Relaxed structures: R-3m Sr2NBr(10-14) on F-43m InP(110)

3 cells of Sr2NBr(10-14) on 4 of InP(110), with [20-2-1] along [1-10]; the film is strained by +0.0% and −2.9% in the plane and +0.9% along its normal. The learned potential PET-MAD placed the film on the substrate, for up to three pairs of terminations. DFT then relaxed up to 6 Å on each side of the interface, with the rest of the substrate held and the rest of the film rigid, and the same atoms of each slab alone.

The interface (21 Br, 44 In, 21 N, 44 P and 42 Sr atoms), relaxed in r2SCAN+rVV10:
172
Lattice="8.3241 0 0 0 11.772 0 0 0 56" pbc="T T F"
P 2.079 4.235 7.272
P 6.241 4.235 7.272
P 2.079 10.121 7.272
P 6.241 10.121 7.272
In 4.16 5.468 7.933
In 8.322 5.468 7.933
In 4.16 11.354 7.933
In 8.322 11.354 7.933
In 2.084 2.93 9.492
In 6.246 2.93 9.492
In 2.084 8.816 9.492
In 6.246 8.816 9.492
P 0.002 1.466 9.592
P 4.164 1.466 9.592
P 0.002 7.352 9.592
P 4.164 7.352 9.592
P 2.082 4.383 11.626
P 6.244 4.383 11.626
P 2.082 10.269 11.626
P 6.244 10.269 11.626
In 0.002 5.865 11.686
In 4.164 5.865 11.686
In 0.002 11.752 11.686
In 4.164 11.752 11.686
P 0 1.472 13.732
P 4.162 1.472 13.732
In 2.081 2.943 13.732
In 6.243 2.943 13.732
P 0 7.358 13.732
P 4.162 7.358 13.732
In 2.081 8.829 13.732
In 6.243 8.829 13.732
In 0 0 15.813
In 4.162 0 15.813
P 2.081 4.415 15.813
P 6.243 4.415 15.813
In 0 5.886 15.813
In 4.162 5.886 15.813
P 2.081 10.3 15.813
P 6.243 10.3 15.813
P 0 1.472 17.894
P 4.162 1.472 17.894
In 2.081 2.943 17.894
In 6.243 2.943 17.894
P 0 7.358 17.894
P 4.162 7.358 17.894
In 2.081 8.829 17.894
In 6.243 8.829 17.894
In 0 0 19.975
In 4.162 0 19.975
P 2.081 4.415 19.975
P 6.243 4.415 19.975
In 0 5.886 19.975
In 4.162 5.886 19.975
P 2.081 10.3 19.975
P 6.243 10.3 19.975
P 0 1.472 22.056
P 4.162 1.472 22.056
In 2.081 2.943 22.056
In 6.243 2.943 22.056
P 0 7.358 22.056
P 4.162 7.358 22.056
In 2.081 8.829 22.056
In 6.243 8.829 22.056
P 2.078 4.487 24.072
P 6.245 4.472 24.094
P 2.057 10.252 24.149
In 4.16 11.701 24.089
In 8.32 11.748 24.148
In 4.168 5.948 24.15
In 8.318 5.962 24.238
P 6.262 10.256 24.158
In 2.047 2.901 26.034
P 4.154 1.47 26.103
In 6.27 2.892 26.063
P 0.001 1.448 26.243
P 4.188 7.532 26.227
In 1.949 8.838 26.284
In 6.392 8.911 26.343
P 8.301 7.227 26.524
In 4.201 5.549 27.727
In 4.178 11.434 27.858
P 2.122 4.281 28.113
P 6.096 4.076 28.265
P 1.973 10.338 28.331
P 6.344 10.347 28.444
In 8.286 0.382 28.598
In 8.211 5.388 28.607
Sr 1.676 7.562 30.485
N 0.067 1.218 30.694
Sr 1.745 3.258 30.747
N 0.028 5.437 30.836
Br 4.201 1.291 30.958
Sr 6.581 3.292 31.112
Sr 1.768 11.028 31.1
Br 4.136 5.412 31.165
Sr 6.675 7.392 31.241
Br 4.181 9.157 31.307
Sr 6.671 11.013 31.344
N 0.141 9.183 31.47
Sr 8.306 5.343 33.525
Sr 8.268 1.346 33.682
N 6.681 3.298 33.809
Br 2.416 3.303 33.896
Sr 0.01 9.147 33.851
Br 2.457 7.209 34.023
N 6.616 7.199 33.985
N 6.623 11.228 34.009
Br 2.455 11.205 34.092
Sr 4.926 1.359 34.209
Sr 4.943 5.286 34.204
Sr 4.932 9.183 34.28
Sr 6.598 3.321 36.603
Sr 6.598 7.245 36.603
Sr 6.598 11.169 36.603
N 4.908 1.349 36.878
Br 0.741 1.351 36.875
Br 0.741 5.275 36.875
N 4.908 5.273 36.878
Br 0.741 9.199 36.875
N 4.908 9.197 36.878
Sr 3.214 3.299 37.143
Sr 3.214 7.223 37.143
Sr 3.214 11.147 37.143
Sr 4.856 1.359 39.514
Sr 4.856 5.283 39.514
Sr 4.856 9.207 39.514
N 3.166 3.311 39.789
Br 7.324 3.313 39.786
N 3.166 7.235 39.789
Br 7.324 7.237 39.786
N 3.166 11.159 39.789
Br 7.324 11.161 39.786
Sr 1.472 1.337 40.054
Sr 1.472 5.261 40.054
Sr 1.472 9.185 40.054
Sr 3.115 3.321 42.425
Sr 3.115 7.245 42.425
Sr 3.115 11.169 42.425
N 1.425 1.349 42.7
Br 5.582 1.351 42.697
N 1.425 5.273 42.7
Br 5.582 5.275 42.697
N 1.425 9.197 42.7
Br 5.582 9.199 42.697
Sr 8.055 3.299 42.965
Sr 8.055 7.223 42.965
Sr 8.055 11.147 42.965
Sr 1.36 1.344 45.36
Sr 1.36 5.268 45.36
Sr 1.36 9.192 45.36
Br 3.805 3.306 45.609
N 8.013 3.306 45.591
Br 3.805 7.23 45.609
N 8.013 7.23 45.591
Br 3.805 11.154 45.609
N 8.013 11.154 45.591
Sr 6.29 1.343 45.798
Sr 6.29 5.267 45.798
Sr 6.29 9.191 45.798
Sr 7.875 3.307 48.218
Sr 7.875 7.231 48.218
Sr 7.875 11.155 48.218
N 6.124 1.342 48.274
N 6.124 5.266 48.274
N 6.124 9.19 48.274
Br 2.023 1.345 48.735
Sr 4.608 3.307 48.705
Br 2.023 5.269 48.735
Sr 4.608 7.231 48.705
Br 2.023 9.193 48.735
Sr 4.608 11.155 48.705

The strained slab of R-3m Sr2NBr(10-14) alone (21 Br, 21 N and 42 Sr atoms), relaxed in r2SCAN+rVV10:
84
Lattice="8.3241 0 0 0 11.772 0 0 0 32" pbc="T T F"
Br 4.266 1.357 7.026
Br 4.266 5.281 7.026
Br 4.266 9.205 7.026
Sr 1.697 3.32 7.101
Sr 1.697 7.244 7.101
Sr 1.697 11.168 7.101
N 0.167 1.358 7.535
N 0.167 5.282 7.535
N 0.167 9.206 7.535
Sr 6.746 3.319 7.58
Sr 6.746 7.243 7.58
Sr 6.746 11.167 7.58
Sr 0.014 1.358 9.996
Sr 0.014 5.282 9.996
Sr 0.014 9.206 9.996
Br 2.497 3.32 10.158
N 6.606 3.32 10.19
Br 2.497 7.244 10.158
N 6.606 7.244 10.19
Br 2.497 11.168 10.158
N 6.606 11.168 10.19
Sr 4.939 1.357 10.433
Sr 4.939 5.281 10.433
Sr 4.939 9.206 10.433
Sr 6.577 3.325 12.819
Sr 6.577 7.249 12.819
Sr 6.577 11.173 12.819
Br 0.72 1.355 13.091
N 4.887 1.354 13.094
Br 0.72 5.279 13.091
N 4.887 5.278 13.094
Br 0.72 9.203 13.091
N 4.887 9.202 13.094
Sr 3.193 3.304 13.359
Sr 3.193 7.228 13.359
Sr 3.193 11.152 13.359
Sr 4.835 1.363 15.73
Sr 4.835 5.287 15.73
Sr 4.835 9.211 15.73
N 3.145 3.316 16.005
Br 7.302 3.317 16.002
N 3.145 7.24 16.005
Br 7.302 7.241 16.002
N 3.145 11.164 16.005
Br 7.302 11.165 16.002
Sr 1.451 1.341 16.27
Sr 1.451 5.266 16.27
Sr 1.451 9.19 16.27
Sr 3.093 3.325 18.641
Sr 3.093 7.249 18.641
Sr 3.093 11.173 18.641
N 1.404 1.354 18.916
Br 5.561 1.355 18.913
N 1.404 5.278 18.916
Br 5.561 5.279 18.913
N 1.404 9.202 18.916
Br 5.561 9.203 18.913
Sr 8.034 3.304 19.181
Sr 8.034 7.228 19.181
Sr 8.034 11.152 19.181
Sr 1.339 1.349 21.576
Sr 1.339 5.272 21.576
Sr 1.339 9.197 21.576
Br 3.784 3.311 21.825
N 7.991 3.311 21.807
Br 3.784 7.235 21.825
N 7.991 7.235 21.807
Br 3.784 11.159 21.825
N 7.991 11.159 21.807
Sr 6.268 1.347 22.014
Sr 6.268 5.271 22.014
Sr 6.268 9.195 22.014
Sr 7.853 3.312 24.433
Sr 7.853 7.236 24.433
Sr 7.853 11.16 24.433
N 6.103 1.347 24.49
N 6.103 5.271 24.49
N 6.103 9.194 24.49
Sr 4.587 3.312 24.921
Sr 4.587 7.236 24.921
Sr 4.587 11.16 24.921
Br 2.002 1.35 24.95
Br 2.002 5.274 24.95
Br 2.002 9.198 24.95
